Relaxed structures from a DFT study of these cases:
- tetrakis(ethylmethylamido)hafnium adsorbed on a full inhibitor layer of (dimethylamino)trimethylsilane (bound by SiMe3(NMe2) → SiC5H14N* + ½ H2; 1.9 per nm²), less one molecule per cell, on bare Ru(0001)
- the reaction [C5H14NSi]* + Hf(NEtMe)4 → NEtMe* + [C5H14NSi]Hf(NEtMe)3* (Hf(NEtMe)4 = tetrakis(ethylmethylamido)hafnium) at a full inhibitor layer of (dimethylamino)trimethylsilane (bound by SiMe3(NMe2) → SiC5H14N* + ½ H2; 1.9 per nm²) on bare Ru(0001)
- the reaction Hf(NEtMe)4 → C12H31HfN4* + H* (by C-H scission; Hf(NEtMe)4 = tetrakis(ethylmethylamido)hafnium) at a full inhibitor layer of (dimethylamino)trimethylsilane (bound by SiMe3(NMe2) → SiC5H14N* + ½ H2; 1.9 per nm²), less one molecule per cell, on bare Ru(0001)
- the reaction Hf(NEtMe)4 → C12H31HfN4* + H* (by C-H scission; Hf(NEtMe)4 = tetrakis(ethylmethylamido)hafnium) at a full inhibitor layer of (dimethylamino)trimethylsilane (bound by SiMe3(NMe2) → SiC5H14N* + ½ H2; 1.9 per nm²) on bare Ru(0001)
- tetrakis(ethylmethylamido)hafnium adsorbed on a full inhibitor layer of (dimethylamino)trimethylsilane (bound by SiMe3(NMe2) → SiC5H14N* + ½ H2; 1.9 per nm²) on bare Ru(0001)
- the reaction Hf(NEtMe)4 → Hf(NEtMe)3* + NEtMe* (Hf(NEtMe)4 = tetrakis(ethylmethylamido)hafnium) at a full inhibitor layer of (dimethylamino)trimethylsilane (bound by SiMe3(NMe2) → SiC5H14N* + ½ H2; 1.9 per nm²) on bare Ru(0001)

They can include metastable forms and reference structures, such as a clean host or a free molecule. Learned potentials proposed many of the starting structures, and made any amorphous part.

A slab (C27H74HfN7Ru100Si3), relaxed in r2SCAN+rVV10 with the first 50 atoms held:
212
Lattice="13.485 0 0 -6.7425 11.6784 0 0 0 32.5" pbc="T T F"
Ru 0 1.557 6
Ru 2.697 1.557 6
Ru 5.394 1.557 6
Ru 8.091 1.557 6
Ru 10.788 1.557 6
Ru -1.349 3.893 6
Ru 1.348 3.893 6
Ru 4.045 3.893 6
Ru 6.742 3.893 6
Ru 9.439 3.893 6
Ru -2.697 6.229 6
Ru 0 6.229 6
Ru 2.697 6.229 6
Ru 5.394 6.229 6
Ru 8.091 6.229 6
Ru -4.046 8.564 6
Ru -1.349 8.564 6
Ru 1.348 8.564 6
Ru 4.045 8.564 6
Ru 6.742 8.564 6
Ru -5.394 10.9 6
Ru -2.697 10.9 6
Ru 0 10.9 6
Ru 2.697 10.9 6
Ru 5.394 10.9 6
Ru 1.348 0.779 8.126
Ru 4.045 0.779 8.126
Ru 6.742 0.779 8.126
Ru 9.439 0.779 8.126
Ru 12.136 0.779 8.126
Ru 0 3.114 8.126
Ru 2.697 3.114 8.126
Ru 5.394 3.114 8.126
Ru 8.091 3.114 8.126
Ru 10.788 3.114 8.126
Ru -1.349 5.45 8.126
Ru 1.348 5.45 8.126
Ru 4.045 5.45 8.126
Ru 6.742 5.45 8.126
Ru 9.439 5.45 8.126
Ru -2.697 7.786 8.126
Ru 0 7.786 8.126
Ru 2.697 7.786 8.126
Ru 5.394 7.786 8.126
Ru 8.091 7.786 8.126
Ru -4.046 10.121 8.126
Ru -1.349 10.121 8.126
Ru 1.348 10.121 8.126
Ru 4.045 10.121 8.126
Ru 6.742 10.121 8.126
Ru 0.007 1.557 10.236
Ru 2.688 1.558 10.245
Ru 5.4 1.557 10.247
Ru -1.339 3.885 10.246
Ru 1.341 3.88 10.243
Ru 4.047 3.897 10.24
Ru -4.057 8.562 10.243
Ru -1.34 8.567 10.244
Ru 1.348 8.569 10.249
Ru 4.043 8.563 10.244
Ru 6.736 8.57 10.234
Ru -5.394 10.917 10.225
Ru -2.68 10.894 10.248
Ru 8.091 1.56 10.252
Ru 10.79 1.565 10.264
Ru 6.742 3.9 10.25
Ru 9.442 3.899 10.258
Ru -2.696 6.226 10.261
Ru -0.001 6.227 10.259
Ru 2.695 6.231 10.267
Ru 5.401 6.228 10.259
Ru 8.072 6.23 10.261
Ru 0.014 10.894 10.251
Ru 2.699 10.893 10.253
Ru 5.389 10.9 10.263
Ru 4.064 0.802 12.277
Ru 6.727 0.816 12.275
Ru 9.468 0.799 12.292
Ru 12.114 0.792 12.294
Ru 2.72 3.107 12.288
Ru 5.371 3.078 12.279
Ru 8.106 3.089 12.289
Ru 10.785 3.102 12.296
Ru -1.366 5.438 12.331
Ru 1.403 5.43 12.325
Ru 4.015 5.454 12.286
Ru 9.43 5.474 12.312
Ru 8.115 7.733 12.332
Ru -2.684 7.803 12.272
Ru 0.011 7.799 12.315
Ru 2.723 7.77 12.291
Ru 5.383 7.794 12.294
Ru -4.052 10.136 12.28
Ru -1.333 10.128 12.345
Ru 4.075 10.117 12.285
Ru 6.75 10.133 12.308
Ru 1.359 0.753 12.368
Ru 0.013 3.128 12.382
Ru 6.698 5.403 12.402
Ru 1.382 10.127 12.385
H 0.039 6.261 13.289
C -5.332 10.999 13.995
H -4.455 10.239 14.117
C 8.85 6.993 14.22
H 7.239 10.335 14.209
H 9.317 5.955 14.278
H -1.544 5.065 14.408
H 9.375 0.462 14.491
C 0.062 3.598 14.493
H 5.401 8.242 14.544
C -1.472 10.254 14.472
H 12.412 0.242 14.708
H 6.946 3.136 14.72
H 0.863 4.323 14.704
N 6.611 5.218 14.697
H -3.867 7.634 14.684
H 3.64 10.02 14.745
N 1.55 10.315 14.662
H 7.615 0.65 14.772
H 11.422 3.42 14.763
H 4.579 5.834 14.816
H -2.286 9.582 14.779
H -1.766 11.266 14.769
H 4.839 4.08 14.868
H 8.423 4.106 14.867
H 2.684 8.531 14.858
C 8.495 0.051 15.027
H 0.317 2.663 15.003
C -1.247 4.136 15.008
H 3.858 1.146 15.198
H 2.566 2.332 15.192
C 7.375 4.041 15.17
C 5.233 5.046 15.203
H 0.904 7.35 15.195
C 2.723 9.578 15.165
Si 7.348 6.754 15.306
H -0.843 7.407 15.27
C 6.012 8.056 15.441
Si 0 9.717 15.423
Si 1.687 0.062 15.71
C 2.94 1.448 15.711
C 0.068 7.865 15.668
H 6.454 9.018 15.716
C 12.352 0.477 15.779
H 11.818 1.433 15.875
H 2.629 4.512 16.048
H 8.71 0.161 16.099
H -3.156 5.515 16.091
H 5.33 7.767 16.249
H 7.319 3.948 16.263
H 5.211 5.067 16.302
H 2.791 9.638 16.263
H 4.987 11.377 16.252
N 0.176 0.553 16.372
N -1.332 4.492 16.405
H 10.143 3.824 16.609
H -3.28 10.21 16.578
H 3.213 1.719 16.736
C -2.73 4.731 16.733
H 2.885 7.015 16.731
H 0.109 7.664 16.743
H -4.872 9.451 16.7
C -4.331 10.394 16.813
H 1.512 3.55 17.004
C 2.269 4.349 17.074
C 7.775 6.484 17.123
C -0.042 10.506 17.136
H -0.255 11.577 17.09
H 8.492 5.688 17.313
H -2.303 7.495 17.297
H 8.191 7.406 17.537
H 3.103 3.945 17.67
N 1.716 5.549 17.668
H 6.866 6.263 17.693
C 2.696 6.608 17.74
H -0.852 10.04 17.702
H 0.876 10.365 17.713
C 0.123 0.932 17.767
H -2.856 5.069 17.768
H -0.384 1.895 17.886
H -4.386 10.678 17.868
Hf -0.226 5.126 18.039
H 3.659 6.181 18.071
H 1.126 1.045 18.187
H 13.073 0.186 18.375
C -2.222 7.563 18.386
H 1.327 8.135 18.44
H 11.083 2.679 18.538
H -2.079 8.622 18.64
C 2.306 7.724 18.69
H 3.042 8.531 18.654
H -3.196 7.266 18.8
N -1.126 6.756 18.878
C 11.032 2.968 19.59
N -0.106 3.803 19.623
H 10.596 3.968 19.653
H 2.259 7.356 19.717
H 1.921 4.319 19.916
H 10.354 2.279 20.095
H -0.712 1.89 20.234
C -1.084 2.929 20.24
H 1.519 2.644 20.345
C -0.785 7.059 20.264
C 1.149 3.682 20.35
H -0.554 8.133 20.354
H 0.139 6.528 20.522
H -2.795 7.211 21.092
H -2.056 5.607 21.231
H -1.187 3.192 21.307
C -1.86 6.68 21.277
H 1.028 3.969 21.407
H -1.534 6.925 22.291

A slab (C27H74HfN7Ru100Si3), relaxed in r2SCAN+rVV10 with the first 50 atoms held:
212
Lattice="13.485 0 0 -6.7425 11.6784 0 0 0 32.5" pbc="T T F"
Ru 0 1.557 6
Ru 2.697 1.557 6
Ru 5.394 1.557 6
Ru 8.091 1.557 6
Ru 10.788 1.557 6
Ru -1.349 3.893 6
Ru 1.348 3.893 6
Ru 4.045 3.893 6
Ru 6.742 3.893 6
Ru 9.439 3.893 6
Ru -2.697 6.229 6
Ru 0 6.229 6
Ru 2.697 6.229 6
Ru 5.394 6.229 6
Ru 8.091 6.229 6
Ru -4.046 8.564 6
Ru -1.349 8.564 6
Ru 1.348 8.564 6
Ru 4.045 8.564 6
Ru 6.742 8.564 6
Ru -5.394 10.9 6
Ru -2.697 10.9 6
Ru 0 10.9 6
Ru 2.697 10.9 6
Ru 5.394 10.9 6
Ru 1.348 0.779 8.126
Ru 4.045 0.779 8.126
Ru 6.742 0.779 8.126
Ru 9.439 0.779 8.126
Ru 12.136 0.779 8.126
Ru 0 3.114 8.126
Ru 2.697 3.114 8.126
Ru 5.394 3.114 8.126
Ru 8.091 3.114 8.126
Ru 10.788 3.114 8.126
Ru -1.349 5.45 8.126
Ru 1.348 5.45 8.126
Ru 4.045 5.45 8.126
Ru 6.742 5.45 8.126
Ru 9.439 5.45 8.126
Ru -2.697 7.786 8.126
Ru 0 7.786 8.126
Ru 2.697 7.786 8.126
Ru 5.394 7.786 8.126
Ru 8.091 7.786 8.126
Ru -4.046 10.121 8.126
Ru -1.349 10.121 8.126
Ru 1.348 10.121 8.126
Ru 4.045 10.121 8.126
Ru 6.742 10.121 8.126
Ru 5.395 1.567 10.242
Ru 8.097 1.561 10.249
Ru -1.346 3.902 10.223
Ru 1.353 3.884 10.243
Ru 4.044 3.892 10.245
Ru -2.689 6.225 10.245
Ru -0.001 6.234 10.249
Ru -4.055 8.561 10.247
Ru -1.346 8.56 10.229
Ru 4.043 8.565 10.239
Ru 6.733 8.568 10.233
Ru -5.393 10.923 10.218
Ru 0.011 1.557 10.258
Ru 2.687 1.557 10.255
Ru 10.784 1.565 10.266
Ru 6.742 3.896 10.252
Ru 9.439 3.894 10.271
Ru 2.698 6.231 10.26
Ru 5.401 6.229 10.26
Ru 8.071 6.232 10.258
Ru 1.345 8.572 10.269
Ru -2.684 10.886 10.253
Ru 0.01 10.884 10.251
Ru 2.692 10.895 10.262
Ru 5.389 10.902 10.252
Ru 4.06 0.783 12.292
Ru 6.717 0.795 12.29
Ru 9.472 0.792 12.295
Ru 12.112 0.758 12.291
Ru 0.008 3.126 12.327
Ru 2.701 3.111 12.296
Ru 5.357 3.119 12.273
Ru 8.095 3.092 12.29
Ru 10.797 3.122 12.335
Ru -1.33 5.409 12.331
Ru 1.383 5.448 12.31
Ru 4.029 5.435 12.29
Ru 9.422 5.488 12.305
Ru 8.117 7.733 12.326
Ru -2.665 7.805 12.275
Ru -0.025 7.773 12.315
Ru 2.726 7.777 12.311
Ru 5.378 7.798 12.292
Ru -4.05 10.114 12.295
Ru 4.072 10.115 12.284
Ru 6.746 10.135 12.307
Ru -1.329 10.16 12.338
Ru 1.358 0.756 12.389
Ru 6.704 5.401 12.404
Ru 1.39 10.125 12.4
H 1.344 6.989 13.364
C -5.344 10.963 13.966
C -1.306 4.086 14.069
H -4.431 10.225 14.103
H 7.232 10.265 14.15
C -1.174 11.468 14.063
H 6.277 0.698 14.169
C 8.898 6.977 14.191
H -0.431 3.376 14.264
H 11.274 3.424 14.275
H 9.34 5.925 14.265
H 4.627 0.202 14.487
H -3.8 7.608 14.636
H 5.393 8.15 14.593
H 3.139 11.568 14.65
H 8.353 0.789 14.739
N 6.654 5.228 14.717
N 1.427 10.339 14.733
H 6.918 3.14 14.771
H 8.43 4.057 14.821
H -0.653 7.953 14.808
H 12.559 1.139 14.893
H 4.855 4.137 14.9
H 4.641 5.894 14.859
H 3.201 9.232 15.007
H -2.031 5.858 15.07
H 1.718 8.276 15.148
C 2.138 11.581 15.104
H 1.73 2.314 15.181
C 7.398 4.038 15.18
C -1.246 5.105 15.235
C 5.279 5.09 15.236
H -0.293 5.635 15.157
H 2.23 5.538 15.328
Si 7.415 6.763 15.302
Si -0.293 10.377 15.3
C 2.17 9.239 15.38
C 6.067 8.045 15.457
H 3.283 1.637 15.624
C -0.879 8.641 15.629
H 6.479 9.041 15.64
H -1.965 8.635 15.755
Si -5.271 11.611 15.754
C 2.22 1.632 15.882
C 12.44 0.936 15.968
H 1.294 4.241 16.048
H 11.405 0.616 16.126
H 2.257 11.659 16.194
H 7.397 3.969 16.277
H 10.017 4.654 16.301
C 2.063 4.998 16.274
H 5.269 5.108 16.337
H 5.449 7.784 16.325
H -3.206 10.421 16.304
H 10.627 3.001 16.387
N 6.611 11.57 16.39
H -0.888 1.886 16.502
H 2.977 4.438 16.521
H -0.428 8.253 16.549
H 2.192 9.382 16.47
N -1.394 4.556 16.575
H -4.576 9.381 16.662
C -4.213 10.41 16.726
C 10.764 4.016 16.79
H 6.66 0.631 16.901
H 2.103 2.017 16.901
H 3.028 7.349 16.872
C -0.312 11.244 16.973
C 7.915 6.523 17.106
H 8.771 5.87 17.266
N 1.635 5.868 17.355
H -1.308 11.151 17.417
H 8.167 7.497 17.536
H 5.233 10.507 17.558
C 6.235 10.952 17.642
H 7.075 6.133 17.692
H 0.394 10.79 17.677
C 2.664 6.795 17.75
H -2.308 6.95 17.803
H -4.132 10.683 17.781
H 10.519 3.979 17.855
H 6.928 10.153 17.906
Hf -0.041 4.983 18.066
H 3.544 6.239 18.126
H 1.298 8.299 18.485
H 6.208 11.665 18.48
H 11.781 2.169 18.688
C 2.19 7.762 18.818
C -2.128 7.093 18.872
H 2.673 4.085 18.957
H -1.897 8.159 19.03
H 2.969 8.489 19.056
H 2.489 2.358 19.31
N 0.679 3.463 19.259
N -1.038 6.242 19.317
H -3.073 6.882 19.39
C 2.101 3.363 19.542
C 11.955 2.458 19.726
H 1.929 7.231 19.736
H 0.378 1.479 19.866
H -1.979 3.442 19.893
C -0.047 2.482 20.039
H 11.434 1.744 20.366
H 2.317 3.547 20.607
C -0.67 6.463 20.706
H 0.229 5.873 20.92
H -0.393 7.521 20.853
H 0.098 2.681 21.116
H -2.027 5.038 21.616
H -2.649 6.692 21.595
C -1.749 6.089 21.719
H -1.385 6.247 22.737

A slab (C15H42N3Ru100Si3), relaxed in r2SCAN+rVV10 with the first 50 atoms held:
163
Lattice="13.485 0 0 -6.7425 11.6784 0 0 0 25" pbc="T T F"
Ru 0 1.557 6
Ru 2.697 1.557 6
Ru 5.394 1.557 6
Ru 8.091 1.557 6
Ru 10.788 1.557 6
Ru -1.349 3.893 6
Ru 1.348 3.893 6
Ru 4.045 3.893 6
Ru 6.742 3.893 6
Ru 9.439 3.893 6
Ru -2.697 6.229 6
Ru 0 6.229 6
Ru 2.697 6.229 6
Ru 5.394 6.229 6
Ru 8.091 6.229 6
Ru -4.046 8.564 6
Ru -1.349 8.564 6
Ru 1.348 8.564 6
Ru 4.045 8.564 6
Ru 6.742 8.564 6
Ru -5.394 10.9 6
Ru -2.697 10.9 6
Ru 0 10.9 6
Ru 2.697 10.9 6
Ru 5.394 10.9 6
Ru 1.348 0.779 8.126
Ru 4.045 0.779 8.126
Ru 6.742 0.779 8.126
Ru 9.439 0.779 8.126
Ru 12.136 0.779 8.126
Ru 0 3.114 8.126
Ru 2.697 3.114 8.126
Ru 5.394 3.114 8.126
Ru 8.091 3.114 8.126
Ru 10.788 3.114 8.126
Ru -1.349 5.45 8.126
Ru 1.348 5.45 8.126
Ru 4.045 5.45 8.126
Ru 6.742 5.45 8.126
Ru 9.439 5.45 8.126
Ru -2.697 7.786 8.126
Ru 0 7.786 8.126
Ru 2.697 7.786 8.126
Ru 5.394 7.786 8.126
Ru 8.091 7.786 8.126
Ru -4.046 10.121 8.126
Ru -1.349 10.121 8.126
Ru 1.348 10.121 8.126
Ru 4.045 10.121 8.126
Ru 6.742 10.121 8.126
Ru 0.005 1.559 10.243
Ru 5.397 1.569 10.243
Ru 8.1 1.559 10.25
Ru -1.346 3.895 10.244
Ru 1.349 3.893 10.247
Ru 4.044 3.895 10.247
Ru 9.441 3.892 10.25
Ru -2.688 6.222 10.249
Ru -1.341 8.558 10.239
Ru 4.042 8.564 10.247
Ru 6.734 8.568 10.237
Ru -5.393 10.918 10.225
Ru 2.69 1.561 10.253
Ru 10.788 1.557 10.257
Ru 6.743 3.899 10.252
Ru 0.003 6.229 10.257
Ru 2.698 6.229 10.258
Ru 5.403 6.231 10.264
Ru 8.076 6.23 10.254
Ru -4.056 8.568 10.255
Ru 1.343 8.566 10.263
Ru -2.692 10.884 10.257
Ru 0.011 10.885 10.255
Ru 2.69 10.894 10.262
Ru 5.391 10.902 10.257
Ru 4.069 0.783 12.291
Ru 6.725 0.796 12.296
Ru 9.475 0.799 12.296
Ru 12.108 0.79 12.293
Ru -0.003 3.121 12.297
Ru 2.69 3.123 12.302
Ru 5.36 3.126 12.277
Ru 8.115 3.092 12.288
Ru 10.801 3.107 12.297
Ru -1.309 5.437 12.301
Ru 1.35 5.45 12.306
Ru 4.027 5.449 12.294
Ru 9.468 5.468 12.303
Ru 8.127 7.731 12.33
Ru -2.683 7.8 12.29
Ru -0.003 7.76 12.299
Ru 2.715 7.767 12.298
Ru 5.379 7.806 12.296
Ru -4.069 10.136 12.322
Ru 4.074 10.11 12.291
Ru 6.747 10.138 12.323
Ru -1.33 10.163 12.337
Ru 1.344 0.779 12.365
Ru 6.711 5.414 12.409
Ru 1.38 10.096 12.407
C -5.368 11.097 14.014
C -1.159 11.49 14.048
C 9.111 6.915 14.083
H 6.339 0.686 14.17
H 9.555 5.848 14.185
H -4.465 10.393 14.205
H 7.208 10.441 14.245
H 4.658 0.253 14.48
H -3.565 7.527 14.527
H 6.833 3.148 14.716
N 6.758 5.256 14.721
N 1.369 10.14 14.731
H 8.582 0.539 14.842
H 8.427 3.928 14.779
H 5.837 8.317 14.843
H 3.232 11.128 14.78
H 4.853 4.37 14.924
H -1.036 7.963 14.903
H 2.979 8.791 14.922
H 11.744 1.566 15.01
H 1.866 2.826 14.958
H 4.839 6.137 14.974
H 1.383 8.026 14.97
C 7.395 3.989 15.142
H 3.35 1.929 15.231
C 2.227 11.255 15.194
H -0.384 2.645 15.312
C 5.391 5.251 15.291
Si 7.711 6.687 15.297
C 1.952 8.899 15.291
Si -0.347 10.357 15.293
Si 1.397 0.455 15.636
C 2.33 2.071 15.601
C 6.54 8.088 15.65
C -1.147 8.72 15.685
C -0.999 1.869 15.769
H -2.219 8.897 15.816
H 7.128 8.992 15.819
H 5.131 10.857 16.041
N -0.193 0.757 16.226
H 7.395 3.889 16.236
H 2.297 11.273 16.289
H 5.423 5.208 16.39
H 1.979 8.94 16.39
H -3.409 10.918 16.531
H 11.938 2.316 16.611
H 2.385 2.467 16.621
H 5.978 7.884 16.567
H -0.757 8.322 16.627
H 6.811 0.622 16.839
C 5.741 11.378 16.796
H 9.247 5.495 16.891
C -4.441 11.041 16.873
C -0.29 11.273 16.938
C 8.474 6.262 16.963
H -4.861 10.039 16.981
H 6.364 10.637 17.296
H 8.95 7.165 17.361
H -1.301 11.317 17.351
H 11.798 0.118 17.543
H 7.733 5.938 17.699
H 0.336 10.765 17.677
H -4.41 11.507 17.861

A slab (C15H42N3Ru100Si3), relaxed in r2SCAN+rVV10 with the first 50 atoms held:
163
Lattice="13.485 0 0 -6.7425 11.6784 0 0 0 25" pbc="T T F"
Ru 0 1.557 6
Ru 2.697 1.557 6
Ru 5.394 1.557 6
Ru 8.091 1.557 6
Ru 10.788 1.557 6
Ru -1.349 3.893 6
Ru 1.348 3.893 6
Ru 4.045 3.893 6
Ru 6.742 3.893 6
Ru 9.439 3.893 6
Ru -2.697 6.229 6
Ru 0 6.229 6
Ru 2.697 6.229 6
Ru 5.394 6.229 6
Ru 8.091 6.229 6
Ru -4.046 8.564 6
Ru -1.349 8.564 6
Ru 1.348 8.564 6
Ru 4.045 8.564 6
Ru 6.742 8.564 6
Ru -5.394 10.9 6
Ru -2.697 10.9 6
Ru 0 10.9 6
Ru 2.697 10.9 6
Ru 5.394 10.9 6
Ru 1.348 0.779 8.126
Ru 4.045 0.779 8.126
Ru 6.742 0.779 8.126
Ru 9.439 0.779 8.126
Ru 12.136 0.779 8.126
Ru 0 3.114 8.126
Ru 2.697 3.114 8.126
Ru 5.394 3.114 8.126
Ru 8.091 3.114 8.126
Ru 10.788 3.114 8.126
Ru -1.349 5.45 8.126
Ru 1.348 5.45 8.126
Ru 4.045 5.45 8.126
Ru 6.742 5.45 8.126
Ru 9.439 5.45 8.126
Ru -2.697 7.786 8.126
Ru 0 7.786 8.126
Ru 2.697 7.786 8.126
Ru 5.394 7.786 8.126
Ru 8.091 7.786 8.126
Ru -4.046 10.121 8.126
Ru -1.349 10.121 8.126
Ru 1.348 10.121 8.126
Ru 4.045 10.121 8.126
Ru 6.742 10.121 8.126
Ru 5.392 1.567 10.25
Ru 8.097 1.559 10.247
Ru -1.339 3.885 10.245
Ru 4.04 3.889 10.248
Ru 6.736 3.892 10.24
Ru 5.393 6.229 10.249
Ru 8.09 6.241 10.216
Ru -4.053 8.564 10.25
Ru -1.346 8.563 10.224
Ru -2.698 10.888 10.25
Ru 0 1.564 10.272
Ru 2.691 1.564 10.261
Ru 10.8 1.555 10.262
Ru 1.345 3.892 10.258
Ru 9.441 3.9 10.256
Ru -2.7 6.228 10.263
Ru 0 6.227 10.253
Ru 2.696 6.232 10.258
Ru 1.342 8.571 10.258
Ru 4.039 8.571 10.252
Ru 6.748 8.562 10.255
Ru -5.394 10.905 10.252
Ru 0.007 10.889 10.251
Ru 2.685 10.894 10.256
Ru 5.394 10.908 10.253
Ru 1.37 0.762 12.313
Ru 4.055 0.763 12.309
Ru 6.729 0.806 12.302
Ru 9.434 0.812 12.288
Ru 2.732 3.137 12.292
Ru 8.103 3.083 12.289
Ru 10.749 3.118 12.284
Ru 5.379 3.152 12.296
Ru 4.041 5.449 12.296
Ru 6.734 5.442 12.317
Ru -1.35 5.477 12.29
Ru 1.362 5.48 12.29
Ru 9.444 5.455 12.325
Ru -2.663 7.812 12.292
Ru -0.023 7.762 12.286
Ru 2.713 7.772 12.298
Ru 5.353 7.807 12.294
Ru -4.08 10.081 12.297
Ru 4.068 10.095 12.288
Ru 6.75 10.083 12.294
Ru -1.366 10.164 12.333
Ru 12.134 0.766 12.353
Ru 0.004 3.148 12.395
Ru 8.09 7.785 12.396
Ru 1.354 10.085 12.408
C 8.056 6.308 13.955
C -1.218 11.544 14.015
H 7.193 5.53 14.125
H 6.313 0.706 14.166
H 9 5.661 14.171
H 4.606 0.337 14.445
H 2.088 0.904 14.384
C 12.009 0.711 14.497
H -1.224 5.107 14.623
N -0.052 3.335 14.68
N 1.221 10.018 14.734
H 11.029 1.085 14.818
H 11.327 3.606 14.833
H 1.163 5.065 14.774
H 5.335 11.346 14.841
H 8.671 0.338 14.902
H 2.056 3.54 14.869
H 0.998 7.909 14.904
H -1.376 8.047 14.906
H 2.669 8.491 14.889
H 3.178 10.761 14.877
C -1.229 4.116 15.109
C 1.141 4.044 15.184
H 4.547 6.964 15.163
H 7.129 9.445 15.178
C 1.539 0.898 15.348
C 1.657 8.704 15.256
H -4.62 9.307 15.337
Si -0.484 10.374 15.275
C 2.185 11.012 15.254
Si -0.165 1.653 15.365
H 5.523 4.748 15.685
Si 7.83 7.11 15.682
C -1.413 8.811 15.688
H -5.273 11.534 15.664
C 7.918 8.967 15.764
H -2.464 9.081 15.824
H 5.277 8.412 15.873
H 2.196 1.425 16.048
C 5.074 7.355 16.052
H -1.218 4.282 16.195
H 1.123 4.119 16.282
N 6.297 6.624 16.32
H -3.312 6.681 16.282
H 1.68 8.706 16.356
H 2.214 11.008 16.351
C 6.021 5.217 16.55
H -1.053 8.387 16.63
H 9.188 5.293 16.73
C 9.213 6.386 16.715
H 6.811 0.622 16.793
H 6.942 4.665 16.751
H 7.85 9.301 16.805
H 4.388 7.28 16.907
C -0.391 11.316 16.899
C -0.599 1.83 17.191
H 11.86 2.17 17.346
H -1.414 11.467 17.258
H 5.364 5.099 17.42
H 12.97 0.841 17.652
H 0.069 2.497 17.741
H 9.179 6.745 17.746
H 0.147 10.768 17.677
